Crystal record: Ti2In (P63/mmc)

This crystal was derived from Ti2Al (P63/mmc; itself a constructed crystal) by replacing Al by In.

r2SCAN: meta-GGA DFT, gave the structure
HSE06: hybrid DFT, relaxed for itself

Computing times, on virtual CPUs of a shared AMD EPYC server
Method | k-points | One run
r2SCAN | 9×9×7 | 31 s on 1 CPU
r2SCAN+D3(BJ) | 9×9×7 | 23 s on 1 CPU
HSE06 | 7×7×6 | 45 s on 4 CPUs
HISS | 7×7×6 | 45 s on 4 CPUs
PBEsol+DMFT (w2dynamics) | 12×12×10 | not given
One run is the wall time to compute the 6-atom cell from scratch, at fixed geometry with those k-points, plus any analysis of its bands, orbitals and charges, which differs between methods. DMFT's k-points and times are for primitive cells, which can have fewer atoms, and one run covers its bands and all the iterations of its loop.

The plasma energy is the unscreened one, from the bands' slopes on the Fermi surface, which was sampled on a fine grid of its own, and not on the k-mesh. It is not the plasmon's energy, which is shifted by transitions between bands. Among metals that have been measured, Drude fits to optical data mostly come within 10% of such values for simple and noble metals. They are up to about 40% lower for transition metals and their compounds, and lower still for strongly correlated ones. The mean over directions is a root mean square, and can be far from the value in any one direction: here the values in the basal plane and along c differ by a factor of up to 1.8. The resistivity is only the part that phonons cause in a perfect, ordered crystal, by the Boltzmann equation with harmonic phonons and no thermal expansion. In tests, half of 74 compounds measured 1.1 to 2 times r2SCAN's value, or 1.2 to 2.1 times PBEsol's, in part from their defects. A quarter measured more, carbides often several times as much, and a few about a third less than was computed. With a mean free path under about 3 nm a real metal's resistivity begins to saturate. That is left out, and may be why PBEsol puts titanium's and vanadium's about 25% high. Vanadium's is 60% high in r2SCAN, which makes its coupling too strong. The mean over directions is the inverse of the mean conductivity, and is near a polycrystal's value. HSE06 tends to make a metal's bands too wide and its moments too large, so a GGA is often nearer to measurement.

data_Ti2In
_symmetry_space_group_name_H-M 'P63/mmc'
_symmetry_Int_Tables_number 194
_cell_length_a 4.732
_cell_length_b 4.732
_cell_length_c 5.69
_cell_angle_alpha 90
_cell_angle_beta 90
_cell_angle_gamma 120
loop_
_atom_site_label
_atom_site_fract_x
_atom_site_fract_y
_atom_site_fract_z
In1 0.6667 0.3333 0.25
Ti1 0 0 0
Ti2 0.3333 0.6667 0.25

At 0 K, r2SCAN finds no imaginary vibration in a supercell of 108 atoms.

Method | Formation energy (eV/atom) | Volume per atom (Å³) | Resistivity from phonons at 300 K (mean over directions), in μΩ cm | Drude plasma energy (mean over directions), in eV
r2SCAN | −0.191 | 18.39 | 78.5 | 3.26
HSE06 | −0.150 | 18.26 | n/a | n/a

It has no band gap in r2SCAN, and the states at the Fermi level are mainly Ti d. It has none in HSE06 or HISS either. Dynamical mean-field theory (PBEsol+DMFT in w2dynamics; U = 3.7 eV and J = 0.57 eV on Ti d) describes the paramagnet at 600 K. Such results depend on U and J. The paramagnet is a Fermi liquid. It has a mass enhancement of 1.4 and no large unscreened d moment.